Relaxed structures from a DFT study of the ligand transfer O* + SOCl2 → O-SOCl* + Cl*, which hands Cl to a top Hf atom (originally bonded to 6 O) on bare monoclinic HfO2(-111)

They can include metastable forms and reference structures, such as a clean host or a free molecule. Learned potentials proposed many of the starting structures, and made any amorphous part.

A slab (Cl2Hf36O73S), relaxed in r2SCAN+rVV10 with the first 36 atoms held:
112
Lattice="11.8704 0 0 -4.9449 11.0328 0 0 0 25" pbc="T T F"
O 7.925 3.174 6
O 2.319 6.852 6
O -3.286 10.529 6
O 10.59 0.415 6.448
O 4.985 4.093 6.448
O -0.62 7.771 6.448
O 4.385 0.5 6.553
O -1.22 4.177 6.553
O 5.045 7.855 6.553
O 8.164 0.628 6.949
Hf 9.442 2.306 6.904
O 2.559 4.306 6.949
Hf 3.837 5.984 6.904
O -3.046 7.983 6.949
Hf -1.768 9.662 6.904
O 1.771 1.988 7.136
O 8.036 5.665 7.136
O 2.431 9.343 7.136
Hf 3.791 2.556 7.16
Hf -1.815 6.234 7.16
Hf 4.451 9.911 7.16
Hf 6.25 0.095 7.445
Hf 0.579 0.316 7.425
Hf 0.645 3.773 7.445
Hf 6.844 3.994 7.425
Hf 6.91 7.45 7.445
Hf 1.239 7.671 7.425
O 5.826 2.099 7.943
O 0.221 5.776 7.943
O 6.486 9.454 7.943
O -0.571 2.208 8.154
O 5.695 5.886 8.154
O 0.089 9.564 8.154
O 8.513 3.061 8.492
O 2.908 6.738 8.492
O -2.697 10.416 8.492
O 3.733 2.896 9.133
O -1.874 6.551 9.126
O 4.395 10.243 9.132
O 6.638 0.176 9.5
O 1.029 3.847 9.504
O 7.292 7.54 9.492
O 0.232 0.271 9.733
O 6.49 3.938 9.73
O 0.888 7.617 9.731
Hf 5.481 2.027 10.032
Hf -0.106 5.699 10.042
Hf 6.14 9.377 10.033
O 4.221 0.428 10.203
O 4.868 7.789 10.21
Hf -0.297 2.24 10.306
O -1.379 4.102 10.257
Hf 5.984 5.922 10.267
Hf 0.379 9.591 10.275
Hf 8.533 3.53 10.492
Hf 2.923 7.197 10.517
O -1.573 9.034 10.548
Hf -2.666 10.878 10.47
O 9.628 1.668 10.551
O 4.049 5.349 10.572
Hf 8.37 0.071 10.745
Hf -2.84 7.438 10.729
Hf 2.769 3.784 10.752
O 1.785 1.833 11.05
O 8.032 5.508 11.034
O 2.427 9.18 11.051
O 7.22 1.917 11.283
O 1.622 5.59 11.283
O -3.988 9.286 11.271
O 4.514 2.887 11.642
O -1.087 6.618 11.607
O 5.195 10.265 11.645
O -0.279 2.558 12.348
O 6.024 6.437 12.258
O 0.391 10.034 12.292
O 8.842 3.551 12.621
O -2.392 10.932 12.597
O 3.177 7.221 12.656
O 2.413 3.657 12.846
O -3.178 7.372 12.809
O 3.082 11.016 12.829
Hf 1.505 1.697 13.215
Hf 7.606 1.975 13.336
Hf 7.648 5.478 13.333
Hf -3.602 9.358 13.332
Hf 1.994 5.64 13.446
Hf 2.072 9.099 13.351
Hf 4.485 3.219 13.61
O 6.504 3.776 13.6
O -0.003 5.067 13.58
Hf -1.15 6.891 13.58
Hf 5.135 10.578 13.618
O 0.256 0.128 13.729
O 0.86 7.424 13.684
O 5.713 1.456 13.85
O 6.362 8.837 13.806
Hf -1.31 3.517 13.855
Hf 5.071 7.149 13.852
Hf -0.509 10.798 13.894
O 4.01 5.243 14.086
O 9.484 1.578 14.22
O -1.739 8.969 14.207
O 3.279 1.653 14.307
O -2.372 5.39 14.271
O 3.941 9.036 14.307
O 0.485 2.641 14.814
O 6.598 6.298 14.757
O 1.005 9.936 14.779
Cl 1.763 5.093 16.019
O -1.105 3.711 16.068
S 0.27 3.213 16.402
Cl 0.057 3.903 18.555

A slab (Cl2Hf36O73S), relaxed in r2SCAN+rVV10 with the first 36 atoms held:
112
Lattice="11.8704 0 0 -4.9449 11.0328 0 0 0 25" pbc="T T F"
O 7.925 3.174 6
O 2.319 6.852 6
O -3.286 10.529 6
O 10.59 0.415 6.448
O 4.985 4.093 6.448
O -0.62 7.771 6.448
O 4.385 0.5 6.553
O -1.22 4.177 6.553
O 5.045 7.855 6.553
O 8.164 0.628 6.949
Hf 9.442 2.306 6.904
O 2.559 4.306 6.949
Hf 3.837 5.984 6.904
O -3.046 7.983 6.949
Hf -1.768 9.662 6.904
O 1.771 1.988 7.136
O 8.036 5.665 7.136
O 2.431 9.343 7.136
Hf 3.791 2.556 7.16
Hf -1.815 6.234 7.16
Hf 4.451 9.911 7.16
Hf 6.25 0.095 7.445
Hf 0.579 0.316 7.425
Hf 0.645 3.773 7.445
Hf 6.844 3.994 7.425
Hf 6.91 7.45 7.445
Hf 1.239 7.671 7.425
O 5.826 2.099 7.943
O 0.221 5.776 7.943
O 6.486 9.454 7.943
O -0.571 2.208 8.154
O 5.695 5.886 8.154
O 0.089 9.564 8.154
O 8.513 3.061 8.492
O 2.908 6.738 8.492
O -2.697 10.416 8.492
O 3.734 2.887 9.13
O -1.876 6.55 9.127
O 4.393 10.239 9.134
O 6.638 0.173 9.501
O 1.027 3.849 9.502
O 7.29 7.539 9.493
O 0.228 0.268 9.73
O 6.492 3.937 9.731
O 0.889 7.617 9.73
Hf 5.485 2.024 10.032
Hf -0.109 5.701 10.042
Hf 6.139 9.377 10.034
O 4.224 0.427 10.214
O 4.868 7.788 10.216
Hf -0.299 2.237 10.299
O -1.379 4.103 10.258
Hf 5.983 5.92 10.267
Hf 0.378 9.589 10.277
O 9.627 1.664 10.545
Hf 8.535 3.529 10.495
Hf 2.923 7.197 10.52
O -1.577 9.036 10.54
Hf -2.668 10.879 10.472
O 4.046 5.349 10.566
Hf 8.37 0.067 10.749
Hf 2.77 3.782 10.74
Hf -2.841 7.441 10.729
O 1.774 1.833 11.042
O 8.031 5.508 11.039
O 2.426 9.179 11.059
O 7.223 1.915 11.285
O 1.618 5.59 11.287
O -3.99 9.287 11.272
O 4.521 2.891 11.633
O -1.081 6.639 11.603
O 5.193 10.264 11.648
O -0.3 2.551 12.346
O 6.012 6.422 12.262
O 0.382 10.005 12.301
O 8.851 3.544 12.624
O -2.391 10.933 12.6
O 3.166 7.211 12.66
O 2.422 3.651 12.815
O -3.181 7.371 12.81
O 3.083 11.014 12.838
Hf 1.49 1.707 13.216
Hf 7.61 1.976 13.339
Hf 7.647 5.473 13.33
Hf -3.607 9.36 13.334
Hf 1.979 5.617 13.439
Hf 2.066 9.087 13.363
O -0.03 5.078 13.539
Hf 4.483 3.22 13.602
O 6.505 3.773 13.607
Hf -1.156 6.888 13.578
Hf 5.133 10.573 13.623
O 0.248 0.127 13.725
O 0.865 7.404 13.75
O 5.703 1.453 13.832
O 6.356 8.832 13.807
Hf -1.283 3.5 13.872
Hf 5.063 7.138 13.857
Hf -0.515 10.797 13.894
O 3.993 5.238 14.11
O 9.481 1.583 14.24
O -1.747 8.972 14.214
O 3.267 1.671 14.318
O -2.378 5.385 14.275
O 3.935 9.029 14.312
O 0.505 2.698 14.778
O 6.596 6.293 14.758
O 0.999 9.942 14.784
O 1.756 4.7 15.477
S 1.139 3.575 16.227
Cl -1.033 4.014 16.535
Cl 1.529 4.564 18.239

A slab (Cl2Hf36O73S), relaxed in r2SCAN+rVV10 with the first 36 atoms held:
112
Lattice="11.8704 0 0 -4.9449 11.0328 0 0 0 25" pbc="T T F"
O 7.925 3.174 6
O 2.319 6.852 6
O -3.286 10.529 6
O 10.59 0.415 6.448
O 4.985 4.093 6.448
O -0.62 7.771 6.448
O 4.385 0.5 6.553
O -1.22 4.177 6.553
O 5.045 7.855 6.553
O 8.164 0.628 6.949
Hf 9.442 2.306 6.904
O 2.559 4.306 6.949
Hf 3.837 5.984 6.904
O -3.046 7.983 6.949
Hf -1.768 9.662 6.904
O 1.771 1.988 7.136
O 8.036 5.665 7.136
O 2.431 9.343 7.136
Hf 3.791 2.556 7.16
Hf -1.815 6.234 7.16
Hf 4.451 9.911 7.16
Hf 6.25 0.095 7.445
Hf 0.579 0.316 7.425
Hf 0.645 3.773 7.445
Hf 6.844 3.994 7.425
Hf 6.91 7.45 7.445
Hf 1.239 7.671 7.425
O 5.826 2.099 7.943
O 0.221 5.776 7.943
O 6.486 9.454 7.943
O -0.571 2.208 8.154
O 5.695 5.886 8.154
O 0.089 9.564 8.154
O 8.513 3.061 8.492
O 2.908 6.738 8.492
O -2.697 10.416 8.492
O 3.739 2.906 9.128
O -1.867 6.573 9.129
O 4.401 10.261 9.13
O 6.638 0.184 9.497
O 1.033 3.86 9.497
O 7.301 7.536 9.495
O 0.226 0.266 9.734
O 6.492 3.942 9.735
O 0.886 7.621 9.732
Hf 5.482 2.029 10.046
Hf -0.118 5.699 10.03
Hf 6.147 9.38 10.03
O 4.211 0.428 10.176
O -1.395 4.109 10.19
O 4.871 7.788 10.166
Hf -0.283 2.246 10.274
Hf 5.976 5.92 10.271
Hf 0.375 9.601 10.27
Hf 8.538 3.527 10.499
Hf 2.935 7.227 10.492
Hf -2.67 10.898 10.499
O 9.652 1.672 10.588
O 4.048 5.354 10.602
O -1.565 9.027 10.58
Hf 8.369 0.083 10.745
Hf -2.835 7.441 10.734
Hf 2.777 3.75 10.75
O 1.76 1.841 11.046
O 8.03 5.512 11.044
O 2.421 9.203 11.036
O 7.23 1.918 11.279
O 1.62 5.601 11.272
O -3.99 9.275 11.276
O 4.48 2.846 11.645
O -1.091 6.559 11.641
O 5.171 10.221 11.649
O -0.239 2.761 12.276
O 6.043 6.49 12.264
O 0.408 10.105 12.274
O 8.845 3.581 12.637
O 3.231 7.275 12.603
O -2.376 10.923 12.611
O 8.03 0.018 12.837
O -3.176 7.364 12.825
O 2.437 3.696 12.852
Hf 1.42 1.788 13.34
Hf 7.701 5.449 13.279
Hf 1.998 5.709 13.314
Hf 2.074 9.162 13.34
Hf -3.594 9.362 13.328
Hf 7.61 2.019 13.351
O 6.442 3.824 13.376
O 0.225 0.113 13.602
Hf 4.455 3.243 13.65
Hf -1.141 6.919 13.608
O 0.878 7.492 13.605
Hf 5.139 10.578 13.614
O 5.704 1.5 13.849
Hf 5.062 7.158 13.843
Hf -1.167 3.488 13.87
O 0.097 5.174 13.862
O 6.388 8.815 13.911
Hf -0.524 10.85 13.865
O 9.543 1.567 14.173
O 3.846 5.354 14.203
O -1.733 8.964 14.222
O 3.264 1.668 14.316
O -2.338 5.39 14.31
O 3.937 9.037 14.317
O 0.339 2.601 14.772
O 6.543 6.144 14.782
O 0.992 9.971 14.77
O 5.089 3.603 15.907
Cl 7.933 3.019 16.06
S 6.199 4.273 16.563
Cl 6.036 3.64 18.553

A slab (Cl2Hf36O73S), relaxed in r2SCAN+rVV10 with the first 36 atoms held:
112
Lattice="11.8704 0 0 -4.9449 11.0328 0 0 0 25" pbc="T T F"
O 7.925 3.174 6
O 2.319 6.852 6
O -3.286 10.529 6
O 10.59 0.415 6.448
O 4.985 4.093 6.448
O -0.62 7.771 6.448
O 4.385 0.5 6.553
O -1.22 4.177 6.553
O 5.045 7.855 6.553
O 8.164 0.628 6.949
Hf 9.442 2.306 6.904
O 2.559 4.306 6.949
Hf 3.837 5.984 6.904
O -3.046 7.983 6.949
Hf -1.768 9.662 6.904
O 1.771 1.988 7.136
O 8.036 5.665 7.136
O 2.431 9.343 7.136
Hf 3.791 2.556 7.16
Hf -1.815 6.234 7.16
Hf 4.451 9.911 7.16
Hf 6.25 0.095 7.445
Hf 0.579 0.316 7.425
Hf 0.645 3.773 7.445
Hf 6.844 3.994 7.425
Hf 6.91 7.45 7.445
Hf 1.239 7.671 7.425
O 5.826 2.099 7.943
O 0.221 5.776 7.943
O 6.486 9.454 7.943
O -0.571 2.208 8.154
O 5.695 5.886 8.154
O 0.089 9.564 8.154
O 8.513 3.061 8.492
O 2.908 6.738 8.492
O -2.697 10.416 8.492
O 3.738 2.897 9.122
O -1.865 6.566 9.128
O 4.392 10.269 9.137
O 6.65 0.18 9.505
O 1.029 3.852 9.5
O 7.295 7.546 9.494
O 0.23 0.279 9.734
O 6.481 3.937 9.732
O 0.893 7.624 9.733
Hf 5.504 2.015 10.039
Hf -0.117 5.703 10.03
Hf 6.126 9.397 10.042
O 4.22 0.422 10.166
O -1.389 4.108 10.225
O 4.867 7.788 10.17
Hf -0.307 2.258 10.307
Hf 5.988 5.928 10.272
Hf 0.387 9.602 10.276
Hf 8.512 3.534 10.491
Hf 2.936 7.227 10.503
Hf -2.658 10.865 10.457
O 9.648 1.686 10.584
O 4.049 5.348 10.595
O -1.559 9.022 10.566
Hf 2.781 3.776 10.714
Hf -2.846 7.432 10.731
Hf 8.381 0.089 10.798
O 1.771 1.82 11.04
O 8.027 5.522 11.013
O 2.426 9.198 11.062
O 7.235 1.927 11.297
O 1.613 5.595 11.273
O -3.978 9.29 11.263
O 4.455 2.821 11.617
O -1.073 6.571 11.639
O 5.168 10.233 11.657
O 6.033 6.488 12.256
O 0.402 10.095 12.286
O -0.191 2.745 12.372
O 8.851 3.63 12.604
O 3.217 7.232 12.608
O -2.345 10.947 12.579
O 2.418 3.667 12.814
O -3.179 7.378 12.805
O 7.997 0.008 12.896
Hf 1.54 1.685 13.144
O 6.414 3.84 13.287
Hf 7.645 5.488 13.339
Hf 1.99 5.66 13.328
Hf 2.095 9.136 13.347
Hf -3.593 9.361 13.316
Hf 7.626 2.043 13.429
O 0.286 0.147 13.578
Hf 4.473 3.255 13.571
Hf -1.122 6.948 13.595
O 0.889 7.446 13.634
Hf 5.154 10.582 13.683
Hf -1.382 3.538 13.831
O 6.4 8.82 13.827
O 5.705 1.523 13.905
O 9.691 1.567 13.851
O 0.117 5.063 13.925
Hf 5.067 7.174 13.853
Hf -0.488 10.842 13.89
O 3.859 5.266 14.199
O -2.309 5.45 14.234
O -1.717 8.97 14.189
O 3.251 1.694 14.277
O 3.931 8.992 14.309
O 6.55 6.244 14.764
O 0.998 9.945 14.779
O 0.23 2.432 15.079
Cl 8.305 3.196 15.645
Cl 5.581 10.983 16.289
S 0.293 1.696 16.423
O 1.491 0.903 16.488

A slab (Cl2Hf36O73S), relaxed in r2SCAN+rVV10 with the first 36 atoms held:
112
Lattice="11.8704 0 0 -4.9449 11.0328 0 0 0 25" pbc="T T F"
O 7.925 3.174 6
O 2.319 6.852 6
O -3.286 10.529 6
O 10.59 0.415 6.448
O 4.985 4.093 6.448
O -0.62 7.771 6.448
O 4.385 0.5 6.553
O -1.22 4.177 6.553
O 5.045 7.855 6.553
O 8.164 0.628 6.949
Hf 9.442 2.306 6.904
O 2.559 4.306 6.949
Hf 3.837 5.984 6.904
O -3.046 7.983 6.949
Hf -1.768 9.662 6.904
O 1.771 1.988 7.136
O 8.036 5.665 7.136
O 2.431 9.343 7.136
Hf 3.791 2.556 7.16
Hf -1.815 6.234 7.16
Hf 4.451 9.911 7.16
Hf 6.25 0.095 7.445
Hf 0.579 0.316 7.425
Hf 0.645 3.773 7.445
Hf 6.844 3.994 7.425
Hf 6.91 7.45 7.445
Hf 1.239 7.671 7.425
O 5.826 2.099 7.943
O 0.221 5.776 7.943
O 6.486 9.454 7.943
O -0.571 2.208 8.154
O 5.695 5.886 8.154
O 0.089 9.564 8.154
O 8.513 3.061 8.492
O 2.908 6.738 8.492
O -2.697 10.416 8.492
O 3.736 2.909 9.117
O -1.87 6.556 9.128
O 4.395 10.264 9.137
O 6.645 0.168 9.5
O 1.025 3.854 9.502
O 7.295 7.544 9.493
O 0.23 0.275 9.731
O 6.484 3.941 9.73
O 0.899 7.626 9.732
Hf 5.5 2.019 10.035
Hf -0.111 5.701 10.038
Hf 6.134 9.387 10.029
O 4.225 0.419 10.174
O 4.863 7.793 10.179
Hf -0.305 2.253 10.311
O -1.383 4.105 10.262
Hf 5.992 5.926 10.274
Hf 0.383 9.596 10.274
Hf 8.511 3.521 10.499
Hf 2.931 7.217 10.515
O -1.569 9.032 10.547
Hf -2.659 10.87 10.45
O 9.644 1.676 10.571
O 4.059 5.355 10.606
Hf 2.773 3.79 10.717
Hf -2.844 7.437 10.731
Hf 8.363 0.097 10.777
O 1.775 1.828 11.028
O 8.041 5.51 11.031
O 2.436 9.198 11.074
O 7.23 1.917 11.274
O 1.62 5.602 11.288
O -3.983 9.294 11.271
O 4.433 2.812 11.596
O -1.068 6.629 11.609
O 5.194 10.259 11.649
O 6.065 6.546 12.239
O 0.401 10.042 12.296
O -0.232 2.627 12.385
O 8.881 3.555 12.628
O 3.182 7.239 12.644
O -2.347 10.945 12.57
O 2.422 3.662 12.82
O -3.167 7.378 12.812
O 8.034 0.032 12.881
Hf 1.561 1.681 13.141
O 6.415 3.844 13.162
Hf 7.641 5.476 13.336
Hf -3.577 9.364 13.326
Hf 1.996 5.644 13.409
Hf 2.094 9.123 13.357
Hf 7.619 2.03 13.459
Hf 4.494 3.258 13.538
O 0.01 5.067 13.634
Hf -1.128 6.906 13.573
Hf 5.177 10.59 13.613
O 0.313 0.156 13.705
O 0.893 7.426 13.747
O 5.694 1.512 13.825
Hf 5.079 7.175 13.833
Hf -1.364 3.518 13.853
O 6.411 8.855 13.876
Hf -0.488 10.831 13.888
O 9.708 1.539 14.107
O 3.991 5.27 14.083
O -2.345 5.425 14.247
O -1.722 8.992 14.208
O 3.262 1.678 14.313
O 3.958 9.04 14.303
O 6.56 6.256 14.753
O 1.019 9.975 14.783
O 0.596 2.657 14.936
O 1.849 4.685 15.564
Cl 7.867 3.163 15.671
S 1.144 3.502 16.084
Cl -0.857 4.198 16.653

A slab (Cl2Hf36O73S), relaxed in r2SCAN+rVV10 with the first 36 atoms held:
112
Lattice="11.8704 0 0 -4.9449 11.0328 0 0 0 25" pbc="T T F"
O 7.925 3.174 6
O 2.319 6.852 6
O -3.286 10.529 6
O 10.59 0.415 6.448
O 4.985 4.093 6.448
O -0.62 7.771 6.448
O 4.385 0.5 6.553
O -1.22 4.177 6.553
O 5.045 7.855 6.553
O 8.164 0.628 6.949
Hf 9.442 2.306 6.904
O 2.559 4.306 6.949
Hf 3.837 5.984 6.904
O -3.046 7.983 6.949
Hf -1.768 9.662 6.904
O 1.771 1.988 7.136
O 8.036 5.665 7.136
O 2.431 9.343 7.136
Hf 3.791 2.556 7.16
Hf -1.815 6.234 7.16
Hf 4.451 9.911 7.16
Hf 6.25 0.095 7.445
Hf 0.579 0.316 7.425
Hf 0.645 3.773 7.445
Hf 6.844 3.994 7.425
Hf 6.91 7.45 7.445
Hf 1.239 7.671 7.425
O 5.826 2.099 7.943
O 0.221 5.776 7.943
O 6.486 9.454 7.943
O -0.571 2.208 8.154
O 5.695 5.886 8.154
O 0.089 9.564 8.154
O 8.513 3.061 8.492
O 2.908 6.738 8.492
O -2.697 10.416 8.492
O 3.74 2.906 9.12
O -1.863 6.57 9.128
O 4.394 10.273 9.139
O 6.65 0.178 9.503
O 1.028 3.857 9.499
O 7.297 7.545 9.494
O 0.228 0.278 9.733
O 6.479 3.939 9.733
O 0.897 7.627 9.734
Hf 5.504 2.015 10.039
Hf -0.117 5.703 10.03
Hf 6.126 9.399 10.044
O 4.22 0.421 10.154
O -1.392 4.11 10.218
O 4.867 7.79 10.165
Hf -0.307 2.259 10.301
Hf 5.991 5.93 10.277
Hf 0.388 9.603 10.275
Hf 8.509 3.533 10.492
Hf 2.939 7.231 10.503
Hf -2.656 10.868 10.454
O 9.65 1.687 10.59
O 4.054 5.351 10.608
O -1.556 9.023 10.572
Hf 2.781 3.779 10.709
Hf -2.845 7.43 10.732
Hf 8.38 0.094 10.797
O 1.767 1.826 11.028
O 8.031 5.521 11.017
O 2.432 9.203 11.066
O 7.232 1.924 11.287
O 1.617 5.601 11.273
O -3.973 9.288 11.258
O 4.432 2.799 11.614
O -1.071 6.57 11.64
O 5.17 10.236 11.666
O 6.047 6.516 12.254
O 0.417 10.109 12.281
O -0.198 2.762 12.361
O 8.855 3.613 12.604
O 3.226 7.247 12.613
O -2.327 10.953 12.57
O 2.42 3.671 12.815
O -3.174 7.377 12.81
O 8.018 0.034 12.902
Hf 1.548 1.692 13.132
O 6.387 3.856 13.201
Hf 7.64 5.48 13.348
Hf 1.996 5.672 13.326
Hf 2.105 9.15 13.348
Hf -3.588 9.362 13.303
Hf 7.615 2.056 13.438
O 0.289 0.153 13.51
Hf 4.468 3.261 13.566
Hf -1.116 6.946 13.595
O 0.896 7.463 13.627
Hf 5.168 10.604 13.689
Hf -1.37 3.545 13.823
Hf 5.075 7.192 13.85
O 6.411 8.834 13.842
O 5.689 1.539 13.892
O 0.121 5.086 13.92
Hf -0.486 10.847 13.881
O 9.692 1.59 13.958
O 3.862 5.272 14.193
O -2.305 5.441 14.23
O -1.714 8.983 14.19
O 3.23 1.681 14.313
O 3.945 9.019 14.316
O 6.542 6.242 14.763
O 1.005 9.96 14.775
O 0.334 2.45 14.983
Cl 8.085 3.257 15.613
Cl 5.933 10.975 16.287
S 0.225 1.993 16.441
O -0.707 2.855 17.117
